Relaxed surfaces of NaClTe2Hf4Si4As2Cu2 (I4/mmm)

Miller indices refer to the conventional cell with roughly a = 3.6 Å, c = 45.9 Å. A slab's termination, or an adsorbate's site, needn't be the most stable one. Unless it was free, the lattice is the bulk crystal's, which may come from another functional.

A (001) slab (2 As, 1 Cl, 2 Cu, 4 Hf, 1 Na, 4 Si and 2 Te atoms), relaxed in r2SCAN+rVV10 with the first 9 atoms held:
16
Lattice="3.6419 0 0 0 3.6419 0 0 0 34.8221" pbc="T T F"
Hf 0 0 12.217
Si 1.821 0 14.299
Si 0 1.821 14.299
Hf 1.821 1.821 16.415
As 0 0 17.363
Cu 1.821 0 19.073
Cu 0 1.821 19.073
As 1.821 1.821 20.784
Hf 0 0 21.732
Cl 0 0 7.474
Na 1.821 1.821 7.458
Te 1.821 1.821 10.825
Si 1.821 0 23.849
Si 0 1.821 23.849
Hf 1.821 1.821 25.932
Te 0 0 27.335

A (112) slab (10 As, 5 Cl, 10 Cu, 20 Hf, 5 Na, 20 Si and 10 Te atoms), relaxed in r2SCAN+rVV10 with the first 28 atoms held:
80
Lattice="5.1505 0 0 0 23.2896 0 0 0 28.3853" pbc="T T F"
Te 0 2.735 12.001
Hf 2.575 4.118 12.155
Si 1.288 15.821 12.161
Si 3.863 15.821 12.161
Hf 0 8.29 12.619
As 2.575 9.233 12.724
As 0 12.633 13.102
Hf 2.575 13.575 13.207
Si 1.288 6.045 13.665
Si 3.863 6.045 13.665
Hf 0 17.747 13.671
Te 2.575 19.131 13.825
Cu 1.288 10.791 14.193
Cu 3.863 10.791 14.193
Cl 0 22.435 14.193
Na 2.575 22.435 14.193
Te 2.575 2.45 14.56
Hf 0 3.834 14.714
Si 1.288 15.536 14.721
Si 3.863 15.536 14.721
Hf 2.575 8.006 15.178
As 0 8.948 15.283
As 2.575 12.348 15.661
Hf 0 13.291 15.766
Si 1.288 5.76 16.224
Si 3.863 5.76 16.224
Hf 2.575 17.463 16.231
Te 0 18.846 16.384
As 2.575 9.803 7.498
Hf 0 9.016 7.851
Te 2.575 19.028 8.102
Si 1.275 6.65 8.632
Si 3.876 6.65 8.632
Cl 0 22.868 8.69
Hf 0 18.193 8.878
Na 2.575 22.98 8.872
Cu 1.303 11.289 9.057
Cu 3.847 11.289 9.057
Te 2.575 3.19 9.279
Hf 0 4.454 9.632
Si 1.311 15.992 9.701
Si 3.84 15.992 9.701
Hf 2.575 8.603 10.088
As 0 9.601 10.297
As 2.575 12.945 10.302
Hf 0 13.802 10.71
Si 1.268 6.351 11.114
Si 3.883 6.351 11.114
Hf 2.575 18.009 11.103
Te 0 19.527 11.266
Na 0 22.828 11.436
Cl 2.575 22.411 11.483
Cu 1.341 11.157 11.663
Cu 3.809 11.157 11.663
Cu 1.341 10.424 16.723
Cu 3.809 10.424 16.723
Na 0 22.042 16.95
Cl 2.575 22.46 16.902
Te 0 2.054 17.119
Hf 2.575 3.572 17.282
Si 1.268 15.23 17.272
Si 3.883 15.23 17.272
Hf 0 7.779 17.675
As 2.575 8.636 18.083
As 0 11.98 18.088
Hf 2.575 12.978 18.297
Si 1.311 5.589 18.685
Si 3.84 5.589 18.685
Hf 0 17.127 18.754
Te 2.575 18.391 19.106
Cu 1.303 10.292 19.328
Cu 3.847 10.292 19.328
Hf 0 3.388 19.508
Na 2.575 21.891 19.513
Cl 0 22.003 19.695
Si 1.275 14.931 19.753
Si 3.876 14.931 19.753
Te 2.575 2.553 20.283
Hf 0 12.565 20.535
As 2.575 11.778 20.887

A (116) slab (10 As, 5 Cl, 10 Cu, 20 Hf, 5 Na, 20 Si and 10 Te atoms), relaxed in r2SCAN+rVV10 with the first 28 atoms held:
80
Lattice="5.1505 0 0 0 24.4021 0 0 0 27.7579" pbc="T T F"
Hf 2.575 6.01 11.816
As 0 6.909 12.116
Si 1.288 3.595 12.367
Si 3.863 3.595 12.367
Hf 0 15.851 12.386
Te 0 24.294 12.489
Te 2.575 17.172 12.826
Hf 2.575 1.213 12.93
Si 1.288 13.469 12.948
Si 3.863 13.469 12.948
As 2.575 10.155 13.199
Hf 0 11.054 13.499
Cu 1.288 8.124 13.879
Cu 3.863 8.124 13.879
Cl 0 20.325 13.879
Na 2.575 20.325 13.879
Hf 0 5.195 14.259
As 2.575 6.094 14.559
Si 1.288 2.78 14.81
Si 3.863 2.78 14.81
Hf 2.575 15.036 14.828
Te 2.575 23.479 14.932
Te 0 16.356 15.269
Hf 0 0.398 15.372
Si 1.288 12.653 15.391
Si 3.863 12.653 15.391
As 0 9.339 15.642
Hf 2.575 10.239 15.942
Te 2.575 18.135 7.171
Hf 0 17.157 7.775
Si 1.321 14.839 8.144
Si 3.829 14.839 8.144
As 2.575 11.613 8.219
Hf 0 12.481 8.739
Cl 0 22.108 8.66
Na 2.575 22.012 8.814
Cu 1.3 9.692 9.067
Cu 3.851 9.692 9.067
As 2.575 7.62 9.337
Hf 0 6.841 9.59
Te 2.575 0.905 9.919
Hf 2.575 16.557 9.912
Si 1.262 4.411 9.974
Si 3.889 4.411 9.974
Te 0 18.047 10.364
Hf 0 2.051 10.528
Si 1.258 14.217 10.515
Si 3.892 14.217 10.515
As 0 10.871 10.803
Hf 2.575 11.802 11.056
Cl 2.575 20.83 11.209
Na 0 21.269 11.266
Cu 1.341 8.854 11.43
Cu 3.81 8.854 11.43
Cu 1.341 7.395 16.328
Cu 3.81 7.395 16.328
Na 0 19.382 16.492
Cl 2.575 19.821 16.549
Hf 2.575 4.447 16.702
As 0 5.378 16.955
Si 1.258 2.032 17.243
Si 3.892 2.032 17.243
Hf 0 14.198 17.23
Te 0 22.604 17.394
Si 1.262 11.837 17.784
Si 3.889 11.837 17.784
Te 2.575 15.344 17.839
Hf 2.575 24.094 17.846
Hf 0 9.408 18.167
As 2.575 8.629 18.421
Cu 1.3 6.556 18.691
Cu 3.851 6.556 18.691
Na 2.575 18.639 18.944
Hf 0 3.768 19.018
Cl 0 18.542 19.098
As 2.575 4.636 19.538
Si 1.321 1.41 19.614
Si 3.829 1.41 19.614
Hf 0 23.494 19.982
Te 2.575 22.516 20.587

A (114) slab (10 As, 5 Cl, 10 Cu, 20 Hf, 5 Na, 20 Si and 10 Te atoms), relaxed in r2SCAN+rVV10 with the first 29 atoms held:
80
Lattice="5.1505 0 0 2.5752 23.7129 0 0 0 27.349" pbc="T T F"
Hf 5.15 16.871 11.503
Te 2.575 18.23 11.805
Hf 2.575 7.024 11.95
As 5.15 7.949 12.156
Si 3.863 14.559 12.308
Si 6.438 14.559 12.308
Na 2.575 21.475 12.528
Cl 5.15 21.475 12.528
Si 1.288 4.679 12.747
Si 3.863 4.679 12.747
As 2.575 11.289 12.899
Hf 5.15 12.214 13.105
Te 5.15 1.008 13.25
Hf 2.575 2.367 13.552
Cu 1.288 9.339 13.784
Cu 3.863 9.339 13.784
Hf 2.575 16.312 14.017
Te 5.15 17.671 14.319
Hf 5.15 6.464 14.464
As 2.575 7.39 14.67
Si 3.863 14 14.821
Si 6.438 14 14.821
Cl 2.575 20.916 15.041
Na 5.15 20.916 15.041
Si 1.288 4.119 15.261
Si 3.863 4.119 15.261
As 5.15 10.729 15.413
Hf 2.575 11.655 15.619
Te 2.575 0.449 15.763
Cl 5.15 22.958 7.319
Na 2.575 22.867 7.531
As 2.575 12.423 7.774
Si 1.287 5.876 7.922
Si 3.864 5.876 7.922
Te 5.15 2.382 8.045
Hf 5.15 13.114 8.329
Hf 2.575 3.576 8.563
Te 5.15 18.272 8.604
Cu 1.303 10.545 8.786
Cu 3.847 10.545 8.786
Hf 2.575 17.306 9.221
As 2.575 8.559 9.363
Hf 5.15 7.643 9.496
Cl 2.575 21.347 9.749
Si 3.869 15.052 9.812
Si 6.432 15.052 9.812
Na 5.15 21.813 9.785
Si 1.286 5.267 10.272
Si 3.865 5.267 10.272
As 5.15 11.758 10.473
Hf 2.575 12.726 10.635
Te 2.575 1.566 10.69
Hf 5.15 2.916 10.99
Cu 1.337 9.817 11.268
Cu 3.813 9.817 11.268
Hf 5.15 1.862 16.087
Cu 1.339 8.867 16.301
Cu 3.812 8.867 16.301
Hf 5.15 15.764 16.581
Hf 2.575 5.969 16.936
Te 2.575 17.12 16.882
As 5.15 6.93 17.095
Si 3.866 13.413 17.294
Si 6.435 13.413 17.294
Na 2.575 20.689 17.718
Si 1.285 3.653 17.77
Si 3.865 3.653 17.77
Cl 5.15 20.918 17.856
Hf 5.15 11.041 18.074
As 2.575 10.133 18.205
Hf 2.575 1.387 18.342
Cu 1.3 8.152 18.786
Cu 3.85 8.152 18.786
Te 5.15 0.427 18.974
Hf 2.575 15.102 19
Hf 5.15 5.592 19.25
Te 5.15 16.317 19.514
Si 3.863 12.809 19.648
Si 6.438 12.809 19.648
As 2.575 6.278 19.799

A (118) slab (10 As, 5 Cl, 10 Cu, 20 Hf, 5 Na, 20 Si and 10 Te atoms), relaxed in r2SCAN+rVV10 with the first 28 atoms held:
80
Lattice="5.1505 0 0 2.5752 25.3354 0 0 0 26.3289" pbc="T T F"
Hf 5.15 3.956 11.125
Te 5.15 23.138 11.205
Si 1.288 1.5 11.441
Si 3.863 1.5 11.441
As 2.575 4.823 11.51
Hf 2.575 24.41 11.771
Na 2.575 19.053 12.206
Cl 5.15 19.053 12.206
Hf 2.575 13.697 12.641
As 5.15 7.948 12.901
Si 1.288 11.271 12.97
Si 3.863 11.271 12.97
Te 5.15 14.969 13.207
Hf 2.575 8.814 13.287
Cu 1.288 5.862 13.382
Cu 3.863 5.862 13.382
Hf 2.575 2.909 13.477
Te 2.575 22.091 13.557
Si 1.288 0.453 13.793
Si 3.863 0.453 13.793
As 5.15 3.776 13.863
Hf 5.15 23.363 14.123
Cl 2.575 18.006 14.558
Na 5.15 18.006 14.558
Hf 5.15 12.65 14.993
As 2.575 6.901 15.254
Si 1.288 10.224 15.323
Si 3.863 10.224 15.323
Cl 5.15 21.583 7.421
Na 2.575 21.396 7.557
Te 5.15 16.476 7.67
As 5.15 9.884 8.085
Hf 2.575 15.455 8.187
Si 3.894 13.106 8.323
Si 6.407 13.106 8.323
Cu 1.276 7.89 8.743
Cu 3.875 7.89 8.743
Hf 2.575 10.697 8.686
Te 2.575 24.434 8.749
As 5.15 5.801 8.812
Hf 2.575 5.002 8.99
Si 1.313 2.547 9.138
Si 3.837 2.547 9.138
Hf 2.575 0.144 9.463
Cl 2.575 19.514 9.46
Na 5.15 19.92 9.584
Hf 5.15 14.635 10.249
As 2.575 8.895 10.584
Si 1.317 12.251 10.622
Si 3.833 12.251 10.622
Hf 5.15 9.795 10.926
Te 2.575 16.064 10.861
Cu 1.235 6.825 11.014
Cu 3.916 6.825 11.014
Hf 5.15 7.743 15.641
Te 2.575 13.915 15.583
Cu 1.236 4.893 15.749
Cu 3.915 4.893 15.749
Hf 5.15 1.926 15.837
Te 5.15 20.982 15.907
Si 3.892 24.805 16.142
Si 6.409 24.805 16.142
As 2.575 2.825 16.179
Hf 2.575 22.422 16.513
Na 2.575 17.359 17.165
Hf 2.575 11.57 17.301
Cl 5.15 17.286 17.263
Si 1.313 9.166 17.625
Si 3.837 9.166 17.625
Hf 2.575 6.714 17.775
Cu 1.277 3.828 18.022
Cu 3.874 3.828 18.022
As 5.15 5.914 17.952
Te 5.15 12.641 18.018
Hf 2.575 1.022 18.077
Si 3.832 23.949 18.442
Si 6.469 23.949 18.442
Hf 5.15 21.603 18.577
As 5.15 1.833 18.679
Te 2.575 20.562 19.079

A (118) slab (10 As, 5 Cl, 10 Cu, 20 Hf, 5 Na, 20 Si and 10 Te atoms), relaxed in r2SCAN+rVV10 with the first 30 atoms held:
80
Lattice="5.1505 0 0 2.5752 25.3354 0 0 0 26.6685" pbc="T T F"
Hf 5.15 12.65 11.464
As 2.575 6.901 11.725
Si 1.288 10.224 11.794
Si 3.863 10.224 11.794
Te 2.575 13.922 12.03
Hf 5.15 7.767 12.11
Cu 1.288 4.815 12.206
Cu 3.863 4.815 12.206
Hf 5.15 1.862 12.301
Te 5.15 21.044 12.381
Si 3.863 24.741 12.617
Si 6.438 24.741 12.617
As 2.575 2.728 12.686
Hf 2.575 22.315 12.947
Na 2.575 16.959 13.382
Cl 5.15 16.959 13.382
Hf 2.575 11.602 13.817
As 5.15 5.854 14.077
Si 1.288 9.177 14.147
Si 3.863 9.177 14.147
Te 5.15 12.874 14.383
Hf 2.575 6.72 14.463
Cu 1.288 3.768 14.558
Cu 3.863 3.768 14.558
Hf 2.575 0.815 14.654
Te 2.575 19.996 14.734
As 5.15 1.681 15.039
Si 3.863 23.694 14.97
Si 6.438 23.694 14.97
Hf 5.15 21.268 15.3
As 2.575 4.664 7.457
Te 5.15 23.424 7.532
Cu 1.318 6.669 7.749
Cu 3.832 6.669 7.749
Hf 5.15 3.949 7.841
Si 1.271 1.537 7.968
Si 3.88 1.537 7.968
Hf 2.575 24.475 8.283
Cl 5.15 19.323 8.486
Na 2.575 19.111 8.561
Te 5.15 14.513 8.892
As 5.15 8.075 9.132
Hf 2.575 13.46 9.331
Si 1.256 11.138 9.495
Si 3.894 11.138 9.495
Hf 2.575 8.743 9.818
Hf 2.575 2.952 9.988
Cu 1.276 5.835 9.954
Cu 3.875 5.835 9.954
Te 2.575 22.132 9.996
Si 1.284 0.49 10.269
Si 3.866 0.49 10.269
As 5.15 3.762 10.389
Hf 5.15 23.377 10.531
Cl 2.575 17.46 10.667
Na 5.15 17.84 10.766
Na 5.15 16.085 16.001
Cl 2.575 16.464 16.099
Hf 5.15 10.539 16.234
As 2.575 4.777 16.319
Si 1.3 8.09 16.495
Si 3.851 8.09 16.495
Hf 5.15 5.613 16.79
Te 2.575 11.79 16.765
Hf 2.575 25.2 16.917
Cu 1.282 2.662 17.02
Cu 3.869 2.662 17.02
Si 3.899 22.796 17.253
Si 6.402 22.796 17.253
Hf 2.575 20.471 17.431
As 2.575 0.621 17.522
Te 5.15 19.421 17.882
Na 2.575 14.805 18.202
Cl 5.15 14.598 18.275
Hf 2.575 9.439 18.484
Hf 2.575 4.579 18.824
Si 1.315 7.043 18.784
Si 3.835 7.043 18.784
As 5.15 3.752 18.888
Te 5.15 10.487 19.231

A (118) slab (10 As, 5 Cl, 10 Cu, 20 Hf, 5 Na, 20 Si and 10 Te atoms), relaxed in r2SCAN+rVV10 with the first 30 atoms held:
80
Lattice="5.1505 0 0 2.5752 25.3354 0 0 0 26.7639" pbc="T T F"
Hf 5.15 16.838 11.464
As 2.575 11.089 11.725
Si 3.863 14.412 11.794
Si 6.438 14.412 11.794
Te 2.575 18.11 12.03
Hf 5.15 11.956 12.11
Cu 1.288 9.003 12.206
Cu 3.863 9.003 12.206
Hf 5.15 6.05 12.301
Te 5.15 25.232 12.381
Si 1.288 3.594 12.617
Si 3.863 3.594 12.617
As 2.575 6.917 12.686
Hf 5.15 1.168 12.947
Na 2.575 21.147 13.382
Cl 5.15 21.147 13.382
Hf 2.575 15.791 13.817
As 5.15 10.042 14.077
Si 3.863 13.365 14.147
Si 6.438 13.365 14.147
Te 5.15 17.063 14.383
Hf 2.575 10.909 14.463
Cu 1.288 7.956 14.558
Cu 3.863 7.956 14.558
Hf 2.575 5.003 14.654
Te 2.575 24.185 14.734
Si 1.288 2.547 14.97
Si 3.863 2.547 14.97
As 5.15 5.87 15.039
Hf 2.575 0.121 15.3
Te 2.577 2.252 7.539
As 2.516 8.881 7.603
Hf 5.102 8.122 7.891
Cu 3.571 10.91 7.925
Si 1.263 5.708 7.983
Si 3.88 5.693 7.973
Hf 5.153 3.309 8.285
Cl 5.15 23.496 8.488
Na 2.575 23.285 8.556
Te 5.157 18.7 8.886
As 5.178 12.169 9.154
Hf 2.583 17.647 9.332
Si 3.908 15.323 9.508
Si 6.414 15.324 9.507
Cu 1.466 10.107 9.567
Hf 2.592 12.935 9.847
Te 5.151 0.972 10.005
Hf 2.596 7.139 9.973
Cu 4.074 10.082 10.045
Si 1.282 4.672 10.268
Si 3.875 4.667 10.271
As 5.183 7.973 10.415
Hf 2.576 2.223 10.531
Cl 2.576 21.63 10.66
Na 5.151 22.012 10.763
Na 5.15 20.282 16.001
Cl 2.575 20.664 16.104
Hf 5.15 14.736 16.233
As 2.543 8.986 16.348
Si 1.293 12.287 16.495
Si 3.851 12.292 16.493
Cu 3.651 6.877 16.718
Hf 5.13 9.82 16.791
Te 2.575 15.987 16.759
Hf 5.133 4.024 16.917
Cu 1.109 6.852 17.197
Si 1.312 1.635 17.257
Si 3.818 1.636 17.256
Hf 2.568 24.647 17.431
As 2.548 4.79 17.609
Te 5.144 23.594 17.878
Na 2.575 19.009 18.208
Cl 5.151 18.798 18.276
Hf 2.572 13.65 18.478
Cu 4.155 6.049 18.839
Si 1.312 11.251 18.781
Si 3.846 11.266 18.791
Hf 2.624 8.837 18.873
As 5.209 8.078 19.161
Te 5.149 14.707 19.225

A (114) slab (10 As, 5 Cl, 10 Cu, 20 Hf, 5 Na, 20 Si and 10 Te atoms), relaxed in r2SCAN+rVV10 with the first 30 atoms held:
80
Lattice="5.1505 0 0 2.5752 23.7129 0 0 0 27.4171" pbc="T T F"
Cu 1.288 9.339 11.49
Cu 3.863 9.339 11.49
Hf 2.575 16.312 11.723
Te 5.15 17.671 12.025
Hf 5.15 6.464 12.17
As 2.575 7.39 12.376
Si 3.863 14 12.528
Si 6.438 14 12.528
Cl 2.575 20.916 12.747
Na 5.15 20.916 12.747
Si 1.288 4.119 12.967
Si 3.863 4.119 12.967
As 5.15 10.729 13.119
Hf 2.575 11.655 13.325
Te 2.575 0.449 13.47
Hf 5.15 1.808 13.772
Cu 1.288 8.78 14.004
Cu 3.863 8.78 14.004
Hf 5.15 15.752 14.237
Te 2.575 17.111 14.539
Hf 2.575 5.905 14.684
As 5.15 6.831 14.89
Si 3.863 13.441 15.041
Si 6.438 13.441 15.041
Na 2.575 20.357 15.261
Cl 5.15 20.357 15.261
Si 1.288 3.56 15.481
Si 3.863 3.56 15.481
As 2.575 10.17 15.633
Hf 5.15 11.096 15.839
Cl 2.575 22.532 7.526
Si 3.867 14.906 7.681
Si 6.434 14.906 7.681
Na 5.15 22.359 7.697
As 5.15 11.785 7.948
Si 1.294 5.348 8.146
Si 3.856 5.348 8.146
Te 2.575 1.876 8.256
Hf 2.575 12.634 8.396
Hf 5.15 3.047 8.777
Cu 1.288 9.958 9.025
Cu 3.862 9.958 9.025
Hf 5.15 16.727 9.241
Te 2.575 18.006 9.231
As 5.15 7.995 9.591
Hf 2.575 7.114 9.73
Cl 5.15 21.045 10.009
Na 2.575 21.389 10.033
Si 3.861 14.486 10.069
Si 6.44 14.486 10.069
Si 1.292 4.724 10.496
Si 3.859 4.724 10.496
As 2.575 11.261 10.642
Hf 5.15 12.162 10.814
Te 5.15 1.031 10.902
Hf 2.575 2.37 11.202
Te 2.575 23.539 16.017
Hf 2.575 1.301 16.308
Cu 1.231 8.32 16.542
Cu 3.919 8.32 16.542
Hf 2.575 15.158 16.759
Te 5.15 16.639 17.134
Hf 5.15 5.41 17.158
As 2.575 6.377 17.307
Si 3.859 12.819 17.554
Si 6.442 12.819 17.554
Na 5.15 20.323 17.94
Si 1.293 3.102 17.998
Si 3.857 3.102 17.998
Cl 2.575 19.957 18.033
Hf 2.575 10.465 18.168
As 5.15 9.648 18.459
Hf 5.15 0.845 18.568
Cu 1.287 7.646 19.026
Cu 3.864 7.646 19.026
Hf 5.15 14.629 19.013
Te 5.15 23.574 19.203
Hf 2.575 5.065 19.468
As 5.15 5.763 20.007
Te 2.575 15.199 19.998

A (114) slab (10 As, 5 Cl, 10 Cu, 20 Hf, 5 Na, 20 Si and 10 Te atoms), relaxed in r2SCAN+rVV10 with the first 30 atoms held:
80
Lattice="5.1505 0 0 2.5752 23.7129 0 0 0 27.5688" pbc="T T F"
Si 1.288 5.798 11.49
Si 3.863 5.798 11.49
As 2.575 12.407 11.642
Hf 5.15 13.333 11.848
Te 5.15 2.127 11.993
Hf 2.575 3.486 12.295
Cu 1.288 10.458 12.528
Cu 3.863 10.458 12.528
Hf 2.575 17.431 12.76
Te 5.15 18.79 13.062
Hf 5.15 7.583 13.207
As 2.575 8.509 13.413
Si 3.863 15.119 13.565
Si 6.438 15.119 13.565
Cl 2.575 22.035 13.784
Na 5.15 22.035 13.784
Si 1.288 5.238 14.004
Si 3.863 5.238 14.004
As 5.15 11.848 14.156
Hf 2.575 12.774 14.362
Te 2.575 1.567 14.507
Hf 5.15 2.926 14.809
Cu 1.288 9.899 15.041
Cu 3.863 9.899 15.041
Hf 5.15 16.871 15.274
Te 2.575 18.23 15.576
Hf 2.575 7.024 15.721
As 5.15 7.949 15.927
Si 3.863 14.559 16.078
Si 6.438 14.559 16.078
Te 5.164 19.295 7.37
As 2.518 9.405 8.047
Cu 3.579 11.456 7.955
Hf 2.589 18.379 8.055
Cl 2.578 23.04 8.353
Hf 5.103 8.705 8.478
Na 5.153 23.114 8.543
Si 3.909 16.104 8.642
Si 6.423 16.106 8.64
As 5.18 12.945 8.906
Si 3.881 6.337 9.041
Si 1.26 6.353 9.049
Te 2.576 2.84 9.336
Hf 2.596 13.833 9.429
Cu 1.468 11.002 9.722
Hf 5.152 4.057 9.83
Cu 4.078 11.08 10.199
Hf 5.159 17.957 10.242
Te 2.583 19.463 10.565
Hf 2.595 8.167 10.707
As 5.182 9.083 10.977
Si 3.848 15.667 11.062
Si 6.462 15.663 11.06
Cl 5.152 22.324 11.094
Na 2.577 22.721 11.083
Si 1.264 4.693 16.509
Si 3.877 4.69 16.507
Na 2.573 21.349 16.486
Cl 5.149 21.746 16.475
As 2.543 11.274 16.592
Hf 5.13 12.19 16.862
Te 5.143 0.894 17.003
Hf 2.567 2.4 17.326
Cu 3.648 9.277 17.37
Hf 2.574 16.299 17.739
Cu 1.108 9.354 17.847
Hf 5.13 6.524 18.14
Te 5.149 17.517 18.233
Si 3.844 14.02 18.527
Si 6.466 14.004 18.519
As 2.546 7.412 18.663
Si 1.303 4.251 18.929
Si 3.817 4.253 18.927
Na 5.148 20.956 19.026
Hf 2.622 11.652 19.091
Cl 2.572 21.03 19.215
Hf 5.136 1.978 19.514
As 5.207 10.952 19.522
Cu 4.147 8.901 19.614
Te 2.562 1.061 20.199

A (110) slab (10 As, 5 Cl, 10 Cu, 20 Hf, 5 Na, 20 Si and 10 Te atoms), relaxed in r2SCAN+rVV10 with the first 22 atoms held:
80
Lattice="5.1505 0 0 -2.5752 23.1468 0 0 0 27.8762" pbc="T T F"
Si 1.288 6.799 12.65
Si 3.863 6.799 12.65
Cu -1.288 11.573 12.65
Cu 1.288 11.573 12.65
Si -1.288 16.348 12.65
Si 1.288 16.348 12.65
Na 0 0 13.938
Cl 2.575 0 13.938
Te 0 3.325 13.938
Hf 2.575 4.717 13.938
Hf 0 8.915 13.938
As 2.575 9.863 13.938
As 0 13.284 13.938
Hf 2.575 14.232 13.938
Hf 0 18.43 13.938
Te 2.575 19.822 13.938
Si 1.288 6.799 15.226
Si 3.863 6.799 15.226
Cu -1.288 11.573 15.226
Cu 1.288 11.573 15.226
Si -1.288 16.348 15.226
Si 1.288 16.348 15.226
Si 1.283 6.975 7.708
Si 3.867 6.975 7.708
Te 2.575 19.171 8.23
Cl 0 23.099 8.427
Na 0 -0.002 8.601
Te 0 3.542 8.556
As 2.575 9.934 8.612
As 0 13.313 8.69
Hf 2.575 4.859 8.806
Hf 0 9.024 8.901
Hf 0 18.356 9.048
Hf 2.575 14.071 9.058
Cu 1.291 11.6 9.958
Cu 3.859 11.6 9.958
Si 1.282 6.867 10.13
Si 3.868 6.867 10.13
Si -1.299 16.276 10.093
Si 1.299 16.276 10.093
Na 2.575 0.093 11.165
Cl 2.575 22.748 11.245
Te 2.575 3.348 11.307
Hf 0 4.713 11.311
Hf 2.575 8.983 11.339
Te 0 19.887 11.321
As 0 9.955 11.377
As 2.575 13.254 11.447
Hf 0 14.185 11.394
Hf 2.575 18.395 11.357
Hf 0 4.75 16.524
Hf 2.575 8.953 16.479
As 0 9.836 16.452
As 2.575 13.25 16.512
Hf 0 14.185 16.516
Cl 0 0.422 16.631
Te 2.575 3.26 16.551
Hf 2.575 18.432 16.562
Te 0 19.799 16.572
Na 0 23.051 16.711
Cu -1.281 11.542 17.705
Cu 1.281 11.542 17.705
Si 1.283 6.864 17.792
Si 3.867 6.864 17.792
Si -1.284 16.29 17.766
Si 1.284 16.29 17.766
Hf 2.575 4.781 18.833
Hf 0 9.029 18.877
Hf 2.575 14.148 19.021
Hf 0 18.298 19.081
Na 0 0.055 19.277
Te 2.575 19.612 19.31
Cl 2.575 0.03 19.45
As 0 13.37 19.445
As 2.575 9.578 19.465
Te 0 3.937 19.632
Cu 1.298 11.491 20.068
Cu 3.852 11.491 20.068
Si -1.298 16.201 20.202
Si 1.298 16.201 20.202

A (110) slab (14 As, 7 Cl, 14 Cu, 28 Hf, 7 Na, 28 Si and 14 Te atoms), relaxed in r2SCAN+rVV10 with the first 22 atoms held:
112
Lattice="5.1505 0 0 -2.5752 23.1468 0 0 0 33.0267" pbc="T T F"
Si 1.288 6.799 15.226
Si 3.863 6.799 15.226
Cu -1.288 11.573 15.226
Cu 1.288 11.573 15.226
Si -1.288 16.348 15.226
Si 1.288 16.348 15.226
Cl 0 0 16.513
Na 2.575 0 16.513
Te 2.575 3.325 16.513
Hf 0 4.717 16.513
Hf 2.575 8.915 16.513
As 0 9.863 16.513
As 2.575 13.284 16.513
Hf 0 14.232 16.513
Hf 2.575 18.43 16.513
Te 0 19.822 16.513
Si 1.288 6.799 17.801
Si 3.863 6.799 17.801
Cu -1.288 11.573 17.801
Cu 1.288 11.573 17.801
Si -1.288 16.348 17.801
Si 1.288 16.348 17.801
Si 1.286 7.028 7.722
Si 3.864 7.028 7.722
Te 2.575 19.1 8.206
Cl 2.575 0.217 8.309
Na 0 0.051 8.489
Te 0 3.618 8.539
As 2.575 9.945 8.611
As 0 13.279 8.718
Hf 2.575 4.913 8.807
Hf 0 9.06 8.923
Hf 0 18.295 9.041
Hf 2.575 14.034 9.085
Cu 1.292 11.588 10.005
Cu 3.858 11.588 10.005
Si 1.28 6.906 10.15
Si 3.87 6.906 10.15
Si -1.297 16.23 10.114
Si 1.297 16.23 10.114
Na 2.575 0.116 11.031
Cl 2.575 22.637 11.102
Te 2.575 3.38 11.283
Hf 0 4.754 11.306
Hf 2.575 18.351 11.349
Te 0 19.853 11.292
Hf 2.575 9.006 11.363
As 0 9.954 11.411
Hf 0 14.151 11.432
As 2.575 13.226 11.484
Si 1.293 6.834 12.687
Si 3.857 6.834 12.687
Cu -1.283 11.561 12.704
Cu 1.283 11.561 12.704
Si -1.28 16.312 12.663
Si 1.28 16.312 12.663
Cl 2.575 0.171 13.768
Na 2.575 23.112 13.799
Te 0 3.344 13.898
Hf 2.575 4.722 13.918
Hf 0 18.416 13.93
Te 2.575 19.801 13.898
Hf 0 8.929 13.964
As 2.575 9.854 13.963
As 0 13.286 13.981
Hf 2.575 14.225 13.993
Hf 0 8.911 19.037
Te 0 3.345 19.129
Hf 2.575 4.729 19.096
As 2.575 9.848 19.058
As 0 13.303 19.069
Hf 2.575 14.221 19.057
Hf 0 18.428 19.106
Te 2.575 19.807 19.125
Na 0 0.036 19.226
Cl 0 22.98 19.257
Cu 1.29 11.584 20.291
Cu 3.86 11.584 20.291
Si -1.281 16.325 20.343
Si 1.281 16.325 20.343
Si 1.298 6.825 20.369
Si 3.853 6.825 20.369
Hf 2.575 8.975 21.601
As 0 9.866 21.56
As 2.575 13.252 21.621
Hf 0 14.175 21.647
Te 2.575 3.285 21.727
Hf 0 4.785 21.683
Hf 2.575 18.406 21.718
Te 0 19.78 21.737
Cl 0 0.513 21.916
Na 0 23.033 22.003
Cu -1.282 11.552 22.796
Cu 1.282 11.552 22.796
Si 1.285 6.9 22.921
Si 3.865 6.9 22.921
Si -1.285 16.267 22.901
Si 1.285 16.267 22.901
Hf 2.575 4.831 23.99
Hf 0 9.058 24
Hf 2.575 14.117 24.139
Hf 0 18.268 24.225
Te 2.575 19.571 24.463
Na 0 0.11 24.555
As 2.575 9.559 24.612
As 0 13.361 24.557
Cl 0 23.033 24.728
Te 0 3.987 24.8
Cu 1.306 11.489 25.169
Cu 3.845 11.489 25.169
Si -1.294 16.164 25.339
Si 1.294 16.164 25.339
